Relaxed structures from a DFT study of these cases:
- RuO4 adsorbed on a full inhibitor layer of benzenethiol (bound by PhSH → C6H5* + S* + ½ H2; 1.9 per nm²) on bare Ru(0001)
- the reaction RuO4 → RuO3* + O* at a full inhibitor layer of benzenethiol (bound by PhSH → C6H5* + S* + ½ H2; 1.9 per nm²) on bare Ru(0001)
- RuO4 adsorbed on a full inhibitor layer of benzenethiol (bound by PhSH → C6H5* + S* + ½ H2; 1.9 per nm²), less one molecule per cell, on bare Ru(0001)
- the reaction RuO4 → RuO3* + O* at a full inhibitor layer of benzenethiol (bound by PhSH → C6H5* + S* + ½ H2; 1.9 per nm²), less one molecule per cell, on bare Ru(0001)

They can include metastable forms and reference structures, such as a clean host or a free molecule. Learned potentials proposed many of the starting structures, and made any amorphous part.

A slab (C12H10O4Ru101S2), relaxed in r2SCAN+rVV10 with the first 50 atoms held:
129
Lattice="13.485 0 0 -6.7425 11.6784 0 0 0 22.5" pbc="T T F"
Ru 0 1.557 6
Ru 2.697 1.557 6
Ru 5.394 1.557 6
Ru 8.091 1.557 6
Ru 10.788 1.557 6
Ru -1.349 3.893 6
Ru 1.348 3.893 6
Ru 4.045 3.893 6
Ru 6.742 3.893 6
Ru 9.439 3.893 6
Ru -2.697 6.229 6
Ru 0 6.229 6
Ru 2.697 6.229 6
Ru 5.394 6.229 6
Ru 8.091 6.229 6
Ru -4.046 8.564 6
Ru -1.349 8.564 6
Ru 1.348 8.564 6
Ru 4.045 8.564 6
Ru 6.742 8.564 6
Ru -5.394 10.9 6
Ru -2.697 10.9 6
Ru 0 10.9 6
Ru 2.697 10.9 6
Ru 5.394 10.9 6
Ru 1.348 0.779 8.126
Ru 4.045 0.779 8.126
Ru 6.742 0.779 8.126
Ru 9.439 0.779 8.126
Ru 12.136 0.779 8.126
Ru 0 3.114 8.126
Ru 2.697 3.114 8.126
Ru 5.394 3.114 8.126
Ru 8.091 3.114 8.126
Ru 10.788 3.114 8.126
Ru -1.349 5.45 8.126
Ru 1.348 5.45 8.126
Ru 4.045 5.45 8.126
Ru 6.742 5.45 8.126
Ru 9.439 5.45 8.126
Ru -2.697 7.786 8.126
Ru 0 7.786 8.126
Ru 2.697 7.786 8.126
Ru 5.394 7.786 8.126
Ru 8.091 7.786 8.126
Ru -4.046 10.121 8.126
Ru -1.349 10.121 8.126
Ru 1.348 10.121 8.126
Ru 4.045 10.121 8.126
Ru 6.742 10.121 8.126
Ru 10.783 1.548 10.228
Ru -0.004 1.568 10.236
Ru 2.696 1.561 10.223
Ru 5.398 1.575 10.245
Ru 8.09 1.558 10.244
Ru 6.742 3.901 10.242
Ru 9.431 3.898 10.242
Ru -2.708 6.223 10.242
Ru 0.015 6.227 10.227
Ru -4.047 8.556 10.231
Ru -1.343 8.576 10.231
Ru 4.037 8.559 10.244
Ru 5.399 10.9 10.244
Ru -1.351 3.901 10.253
Ru 1.36 3.888 10.256
Ru 4.052 3.888 10.262
Ru 2.694 6.234 10.252
Ru 5.398 6.23 10.257
Ru 8.09 6.226 10.255
Ru 1.349 8.57 10.257
Ru 6.737 8.568 10.265
Ru -5.381 10.892 10.258
Ru -2.708 10.896 10.258
Ru 0.003 10.896 10.252
Ru 2.69 10.893 10.25
Ru 1.284 0.793 12.34
Ru 4.085 0.784 12.309
Ru 6.761 0.758 12.278
Ru 9.421 0.792 12.325
Ru 12.132 0.777 12.296
Ru 0.006 3.118 12.278
Ru 5.42 3.129 12.338
Ru 8.101 3.13 12.328
Ru 10.78 3.096 12.307
Ru -1.323 5.417 12.316
Ru 1.376 5.421 12.282
Ru 4.023 5.459 12.288
Ru -0.03 7.762 12.315
Ru 5.414 7.763 12.29
Ru 8.053 7.827 12.291
Ru -2.73 7.856 12.347
Ru -1.338 10.131 12.281
Ru 4.083 10.101 12.33
Ru 6.743 10.109 12.288
Ru 2.699 3.107 12.364
Ru 9.451 5.443 12.379
Ru 6.762 5.511 12.362
Ru 2.701 7.75 12.354
Ru -4.062 10.142 12.38
Ru 1.336 10.148 12.392
S 10.809 1.558 14.047
C -2.924 6.097 13.991
C -4.088 11.408 14.017
S 6.778 3.938 14.051
O 2.771 7.647 14.298
O 4.315 9.961 14.263
O 1.398 10.218 14.329
C 1.381 0.329 14.407
C 3.85 0.478 14.415
C -1.684 5.439 14.411
C -3.067 7.485 14.414
C 1.299 1.753 14.496
C 2.499 2.567 14.536
C -0.511 6.24 14.532
C -0.572 7.67 14.481
C -1.887 8.279 14.5
C 3.753 1.888 14.601
H -6.19 11.388 14.744
H 0.361 2.199 14.825
H -1.702 4.424 14.791
H -4.02 7.868 14.766
H -2.014 11.64 14.79
H 0.419 5.785 14.87
H 0.249 8.235 14.907
H -1.971 9.305 14.85
H 4.614 2.43 14.972
H 2.433 3.549 14.994
Ru 2.812 9.31 15.107
O 2.797 9.323 16.786

A slab (C12H10O4Ru101S2), relaxed in r2SCAN+rVV10 with the first 50 atoms held:
129
Lattice="13.485 0 0 -6.7425 11.6784 0 0 0 22.5" pbc="T T F"
Ru 0 1.557 6
Ru 2.697 1.557 6
Ru 5.394 1.557 6
Ru 8.091 1.557 6
Ru 10.788 1.557 6
Ru -1.349 3.893 6
Ru 1.348 3.893 6
Ru 4.045 3.893 6
Ru 6.742 3.893 6
Ru 9.439 3.893 6
Ru -2.697 6.229 6
Ru 0 6.229 6
Ru 2.697 6.229 6
Ru 5.394 6.229 6
Ru 8.091 6.229 6
Ru -4.046 8.564 6
Ru -1.349 8.564 6
Ru 1.348 8.564 6
Ru 4.045 8.564 6
Ru 6.742 8.564 6
Ru -5.394 10.9 6
Ru -2.697 10.9 6
Ru 0 10.9 6
Ru 2.697 10.9 6
Ru 5.394 10.9 6
Ru 1.348 0.779 8.126
Ru 4.045 0.779 8.126
Ru 6.742 0.779 8.126
Ru 9.439 0.779 8.126
Ru 12.136 0.779 8.126
Ru 0 3.114 8.126
Ru 2.697 3.114 8.126
Ru 5.394 3.114 8.126
Ru 8.091 3.114 8.126
Ru 10.788 3.114 8.126
Ru -1.349 5.45 8.126
Ru 1.348 5.45 8.126
Ru 4.045 5.45 8.126
Ru 6.742 5.45 8.126
Ru 9.439 5.45 8.126
Ru -2.697 7.786 8.126
Ru 0 7.786 8.126
Ru 2.697 7.786 8.126
Ru 5.394 7.786 8.126
Ru 8.091 7.786 8.126
Ru -4.046 10.121 8.126
Ru -1.349 10.121 8.126
Ru 1.348 10.121 8.126
Ru 4.045 10.121 8.126
Ru 6.742 10.121 8.126
Ru 10.786 1.535 10.23
Ru -0.009 1.563 10.233
Ru 2.695 1.562 10.224
Ru 5.401 1.569 10.236
Ru -1.351 3.899 10.25
Ru 6.737 3.896 10.25
Ru 9.434 3.893 10.239
Ru -2.705 6.224 10.239
Ru 0.014 6.228 10.225
Ru 2.704 6.204 10.23
Ru 8.079 6.229 10.244
Ru -4.049 8.561 10.228
Ru -1.346 8.575 10.238
Ru 1.324 8.589 10.236
Ru 6.741 8.57 10.246
Ru -5.382 10.897 10.247
Ru -0.007 10.897 10.246
Ru 5.404 10.895 10.229
Ru 8.089 1.552 10.251
Ru 1.356 3.883 10.253
Ru 4.048 3.882 10.265
Ru 5.384 6.227 10.25
Ru 4.056 8.568 10.259
Ru -2.707 10.889 10.258
Ru 2.685 10.891 10.251
Ru 6.768 0.729 12.288
Ru 1.27 0.78 12.327
Ru 4.088 0.78 12.312
Ru 9.418 0.789 12.338
Ru 12.112 0.788 12.306
Ru -0.005 3.11 12.276
Ru 5.418 3.113 12.344
Ru 8.105 3.119 12.325
Ru 10.784 3.093 12.299
Ru -1.326 5.421 12.309
Ru 1.362 5.421 12.285
Ru 6.783 5.485 12.334
Ru 2.564 7.713 12.269
Ru -0.025 7.767 12.339
Ru 8.086 7.804 12.283
Ru -2.752 7.86 12.344
Ru -1.317 10.128 12.293
Ru 6.671 10.064 12.304
Ru 2.69 3.103 12.357
Ru 9.45 5.442 12.369
Ru 4.035 5.534 12.363
Ru -4.094 10.144 12.371
Ru 1.414 10.135 12.379
Ru 5.432 7.733 12.487
Ru 4.014 10.129 12.467
O 5.434 9.359 13.742
S 6.798 3.92 14.045
C -2.937 6.088 13.987
O 4.54 6.7 14.01
O 2.707 9.867 14.02
C -4.117 11.421 14.013
S 10.794 1.57 14.06
C 1.377 0.393 14.41
C 3.844 0.449 14.414
C -1.681 5.466 14.407
C -3.12 7.474 14.401
C 1.354 1.818 14.508
C 2.574 2.589 14.537
C -0.532 6.302 14.544
C -0.632 7.729 14.497
Ru 3.237 8.062 14.53
C -1.965 8.304 14.492
C 3.805 1.861 14.593
H -4.087 7.83 14.747
H -6.214 11.486 14.748
H 0.429 2.3 14.826
H -1.671 4.452 14.789
H -2.086 9.325 14.844
H -2.034 11.581 14.779
H 0.408 5.882 14.899
H 0.171 8.3 14.95
H 4.686 2.37 14.963
H 2.549 3.579 14.982
O 2.226 7.428 15.717

A slab (C12H10O4Ru101S2, net moment 0.4 μB), relaxed in r2SCAN+rVV10 with the first 50 atoms held:
129
Lattice="13.485 0 0 -6.7425 11.6784 0 0 0 22.5" pbc="T T F"
Ru 0 1.557 6
Ru 2.697 1.557 6
Ru 5.394 1.557 6
Ru 8.091 1.557 6
Ru 10.788 1.557 6
Ru -1.349 3.893 6
Ru 1.348 3.893 6
Ru 4.045 3.893 6
Ru 6.742 3.893 6
Ru 9.439 3.893 6
Ru -2.697 6.229 6
Ru 0 6.229 6
Ru 2.697 6.229 6
Ru 5.394 6.229 6
Ru 8.091 6.229 6
Ru -4.046 8.564 6
Ru -1.349 8.564 6
Ru 1.348 8.564 6
Ru 4.045 8.564 6
Ru 6.742 8.564 6
Ru -5.394 10.9 6
Ru -2.697 10.9 6
Ru 0 10.9 6
Ru 2.697 10.9 6
Ru 5.394 10.9 6
Ru 1.348 0.779 8.126
Ru 4.045 0.779 8.126
Ru 6.742 0.779 8.126
Ru 9.439 0.779 8.126
Ru 12.136 0.779 8.126
Ru 0 3.114 8.126
Ru 2.697 3.114 8.126
Ru 5.394 3.114 8.126
Ru 8.091 3.114 8.126
Ru 10.788 3.114 8.126
Ru -1.349 5.45 8.126
Ru 1.348 5.45 8.126
Ru 4.045 5.45 8.126
Ru 6.742 5.45 8.126
Ru 9.439 5.45 8.126
Ru -2.697 7.786 8.126
Ru 0 7.786 8.126
Ru 2.697 7.786 8.126
Ru 5.394 7.786 8.126
Ru 8.091 7.786 8.126
Ru -4.046 10.121 8.126
Ru -1.349 10.121 8.126
Ru 1.348 10.121 8.126
Ru 4.045 10.121 8.126
Ru 6.742 10.121 8.126
Ru 10.785 1.534 10.231
Ru -0.009 1.564 10.234
Ru 2.695 1.563 10.224
Ru 5.401 1.569 10.237
Ru 9.434 3.893 10.239
Ru -2.705 6.223 10.239
Ru 0.014 6.228 10.227
Ru 2.703 6.2 10.227
Ru 8.077 6.23 10.245
Ru -4.049 8.562 10.228
Ru -1.346 8.574 10.239
Ru 1.32 8.591 10.231
Ru 6.741 8.57 10.245
Ru -5.38 10.898 10.243
Ru -0.006 10.897 10.247
Ru 5.405 10.895 10.229
Ru 8.09 1.551 10.252
Ru -1.351 3.899 10.251
Ru 1.355 3.882 10.254
Ru 4.048 3.882 10.266
Ru 6.736 3.897 10.251
Ru 5.385 6.227 10.251
Ru 4.06 8.57 10.259
Ru -2.707 10.89 10.258
Ru 2.687 10.891 10.252
Ru 2.575 7.719 12.237
Ru 6.768 0.727 12.288
Ru 1.27 0.779 12.326
Ru 4.087 0.78 12.311
Ru 9.416 0.788 12.342
Ru 12.112 0.788 12.307
Ru -0.006 3.109 12.277
Ru 5.417 3.112 12.345
Ru 8.103 3.119 12.325
Ru 10.783 3.092 12.299
Ru -1.326 5.422 12.309
Ru 1.364 5.422 12.285
Ru 6.782 5.486 12.336
Ru -0.025 7.768 12.341
Ru 8.086 7.803 12.284
Ru -2.754 7.86 12.343
Ru -1.319 10.127 12.294
Ru 6.672 10.066 12.299
Ru 2.689 3.103 12.358
Ru 9.448 5.441 12.367
Ru 4.035 5.536 12.36
Ru -4.094 10.147 12.369
Ru 1.417 10.131 12.381
Ru 5.419 7.738 12.497
Ru 4.014 10.114 12.482
O 5.477 9.38 13.738
S 6.796 3.921 14.045
C -2.944 6.091 13.986
O 4.519 6.707 14.02
O 2.704 9.834 14.032
C -4.119 11.424 14.013
S 10.793 1.568 14.061
C 1.375 0.396 14.41
C 3.842 0.453 14.413
C -1.687 5.47 14.406
C -3.131 7.475 14.399
C 1.351 1.82 14.508
C 2.57 2.592 14.538
C -0.54 6.309 14.544
C -0.644 7.736 14.495
C -1.978 8.308 14.49
C 3.802 1.865 14.593
Ru 3.185 8.022 14.558
H -4.099 7.83 14.743
H -6.216 11.489 14.748
H 0.426 2.302 14.826
H -1.676 4.457 14.791
H -2.101 9.329 14.844
H -2.036 11.585 14.779
H 0.4 5.892 14.902
H 0.156 8.309 14.95
H 4.683 2.374 14.965
H 2.545 3.582 14.983
O 2.169 7.38 15.739
